Relaxed structures: MgI2 on SiH

In the stack, the two sheets are strained by up to about 3% to share a cell.

The stack (H26I24Mg12Si26), relaxed in r2SCAN+rVV10:
88
Lattice="14.1533 0 0 -7.0766 12.2571 0 0 0 23.9834" pbc="T T F"
H 10.34 0.94 7.017
H 6.53 1.886 7.017
H 2.727 2.824 7.013
H -1.09 3.758 7.009
H 9.255 4.707 7.016
H 5.453 5.658 7.013
H 1.638 6.599 7.001
H -2.184 7.538 7.006
H 8.166 8.484 7.018
H 4.36 9.432 7.012
H 0.537 10.377 7.008
H -3.272 11.316 7.017
H 7.077 12.253 7.022
Si 10.342 0.94 8.51
Si 6.532 1.884 8.51
Si 2.726 2.826 8.506
Si -1.087 3.765 8.502
Si 9.256 4.71 8.509
Si 5.448 5.656 8.506
Si 1.635 6.599 8.493
Si -2.179 7.538 8.499
Si 8.164 8.483 8.511
Si 4.355 9.429 8.505
Si 0.54 10.372 8.5
Si -3.269 11.312 8.51
Si -7.076 12.255 8.515
Si 8.163 0.312 9.206
Si 4.357 1.254 9.211
Si 0.55 2.199 9.205
Si 10.89 3.139 9.207
Si 7.079 4.084 9.209
Si 3.27 5.03 9.194
Si -0.541 5.967 9.184
Si 9.798 6.909 9.204
Si 5.985 7.858 9.207
Si 2.173 8.801 9.189
Si -1.637 9.736 9.196
Si -5.445 10.682 9.214
Si 4.898 11.628 9.21
H 8.154 0.311 10.699
H 4.356 1.256 10.704
H 0.559 2.201 10.697
H 10.896 3.134 10.7
H 7.079 4.087 10.703
H 3.275 5.042 10.685
H -0.535 5.961 10.674
H 9.801 6.899 10.696
H 5.984 7.865 10.7
H 2.165 8.807 10.679
H -1.645 9.728 10.688
H -5.445 10.679 10.707
H 4.893 11.631 10.704
I 2.665 0.169 13.597
I 9.751 0.165 13.604
I -0.876 2.217 13.607
I 6.215 2.213 13.599
I 2.653 4.253 13.621
I 9.736 4.272 13.603
I -0.879 6.305 13.639
I 6.204 6.285 13.604
I 2.681 8.332 13.636
I -4.399 8.356 13.608
I -0.857 10.397 13.625
I 6.208 10.386 13.598
Mg 0.311 0.177 15.317
Mg 7.389 0.177 15.32
Mg 3.848 2.217 15.277
Mg 10.924 2.22 15.276
Mg 0.309 4.259 15.325
Mg 7.387 4.261 15.32
Mg -3.233 6.306 15.322
Mg 3.852 6.303 15.322
Mg 0.305 8.339 15.308
Mg 7.386 8.349 15.276
Mg -3.228 10.393 15.32
Mg 3.852 10.391 15.321
I 5.024 0.179 17.005
I 12.104 0.175 17.003
I 1.493 2.21 17.005
I 8.572 2.215 17.002
I 5.025 4.25 17.003
I -2.056 4.251 17.006
I 1.489 6.299 17.018
I 8.562 6.307 17.004
I -2.051 8.348 17.014
I 5.039 8.343 17.007
I -5.591 10.384 17.001
I 1.49 10.384 17.01
